Relaxed point defects in ScCuZn2O4 (P-3m1)

Each is one defect in a periodic cell, named by the atoms that it adds and removes. Nearby atoms may have rearranged, and its site needn't be the most stable one. Unless it was free, the lattice is the bulk crystal's, which may come from another functional.

Li in place of one Zn atom (Cu9LiO36Sc9Zn17, charge -1), loosely relaxed in r2SCAN+rVV10:
72
Lattice="9.6424 0 0 4.8212 8.3506 0 0 0 10.8582" pbc="T T T"
Sc 3.218 0.008 0.006
Sc 6.424 0.007 0.007
Sc 9.643 0.031 0.048
Sc 4.82 2.79 0.009
Sc 8.057 2.783 0.046
Sc 11.23 2.783 0.045
Sc 6.429 5.571 0.01
Sc 9.643 5.573 0.007
Sc 12.856 5.571 0.009
O 3.221 1.856 1.035
O 6.423 1.856 1.034
O 9.643 1.863 1.013
O 4.822 4.646 1.039
O 8.038 4.657 1.037
O 11.248 4.657 1.037
O 6.44 7.426 1.034
O 9.642 7.427 1.03
O 12.847 7.426 1.033
Zn 3.172 1.869 3.004
Zn 6.476 1.868 3.004
Li 9.648 1.865 2.998
Zn 4.824 4.642 3.002
Zn 8.051 4.593 3.006
Zn 11.239 4.596 3.005
Zn 9.642 7.423 2.983
Zn 6.397 7.458 3.004
Zn 12.888 7.458 3.004
O 3.223 -0.001 3.592
O 9.643 0.037 3.588
O 4.825 2.774 3.578
O 8.07 2.764 3.591
O 11.223 2.768 3.59
O 6.443 5.575 3.579
O 9.645 5.576 3.593
O 12.849 5.576 3.58
O 11.243 8.349 3.592
Cu 3.219 0.003 5.429
Cu 6.423 0.003 5.428
Cu 9.642 0.027 5.41
Cu 4.822 2.786 5.418
Cu 8.057 2.775 5.412
Cu 11.229 2.776 5.411
Cu 6.431 5.574 5.418
Cu 9.642 5.578 5.43
Cu 12.856 5.574 5.419
O 3.21 0.009 7.271
O 6.429 0.01 7.27
O 9.64 0.007 7.259
O 4.819 2.797 7.261
O 8.035 2.791 7.26
O 11.247 2.79 7.26
O 3.217 5.573 7.263
O 6.422 5.573 7.262
O 9.641 5.576 7.271
Zn 1.599 0.939 7.88
Zn 4.82 0.941 7.871
Zn 8.041 0.939 7.881
Zn 3.208 3.717 7.883
Zn 6.433 3.717 7.883
Zn 9.642 3.716 7.878
Zn 4.82 6.509 7.887
Zn 8.029 6.502 7.873
Zn 11.254 6.502 7.873
O 1.612 0.931 9.832
O 4.821 0.938 9.821
O 8.028 0.931 9.833
O 3.213 3.717 9.832
O 6.428 3.716 9.833
O 9.642 3.726 9.828
O 4.82 6.503 9.836
O 8.032 6.5 9.824
O 11.252 6.5 9.823

Li in place of one Zn atom (Cu9LiO36Sc9Zn17, charge +1), loosely relaxed in r2SCAN+rVV10:
72
Lattice="9.6424 0 0 4.8212 8.3506 0 0 0 10.8582" pbc="T T T"
Sc 4.821 2.69 0.025
Sc 1.697 2.714 0.053
Sc 7.95 2.713 0.054
Sc 9.644 5.48 0.061
O 4.822 4.57 1.011
O 6.443 7.313 0.965
O 12.843 7.312 0.963
O 3.238 1.761 1.06
O 6.407 1.761 1.059
O 8.015 4.561 1.075
O 11.271 4.558 1.076
O 9.643 7.354 1.054
O 9.647 1.4 1.444
O 9.64 0.545 2.792
Zn 6.409 7.602 2.883
Zn 12.876 7.601 2.879
Zn 6.454 1.949 3.022
Zn 3.189 1.953 3.022
Zn 4.819 4.72 2.967
Zn 7.978 4.785 3.045
Zn 11.308 4.784 3.044
Zn 9.643 7.511 3.015
Li 9.646 2.405 3.107
O 3.188 0.078 3.605
O 6.459 0.075 3.606
O 4.824 2.874 3.602
O 7.978 2.944 3.649
O 9.644 5.65 3.618
O 6.36 5.783 3.575
O 12.924 5.784 3.575
O 11.311 2.947 3.655
Cu 3.132 0.021 5.442
Cu 6.519 0.01 5.441
Cu 9.624 0.762 5.4
Cu 4.822 2.822 5.438
Cu 6.407 5.648 5.408
Cu 12.871 5.649 5.409
Cu 8.067 2.793 5.455
Cu 11.217 2.787 5.461
Cu 9.644 5.535 5.456
O 3.208 5.521 7.244
O 6.434 5.52 7.243
O 4.821 8.347 7.159
O 1.586 2.737 7.307
O 4.821 2.742 7.275
O 8.053 2.738 7.302
O 9.642 5.466 7.297
O 8.017 8.306 7.281
O 11.269 8.304 7.281
Zn 4.822 6.489 7.773
Zn 1.594 0.877 7.919
Zn 4.823 0.879 7.862
Zn 8.05 0.878 7.919
Zn 3.211 3.671 7.863
Zn 6.431 3.671 7.866
Zn 8.047 6.439 7.866
Zn 11.238 6.438 7.865
Zn 9.642 3.642 8.006
O 4.821 0.853 9.823
O 3.187 3.598 9.839
O 6.457 3.597 9.841
O 4.821 6.387 9.758
O 8.063 6.391 9.824
O 11.222 6.391 9.823
O 1.575 0.883 9.878
O 8.066 0.883 9.878
O 9.645 3.534 9.98
Sc 3.207 5.482 10.835
Sc 6.436 5.483 10.836
Sc 4.822 8.183 10.787
Sc 8.05 8.253 10.845
Sc 11.235 8.252 10.844
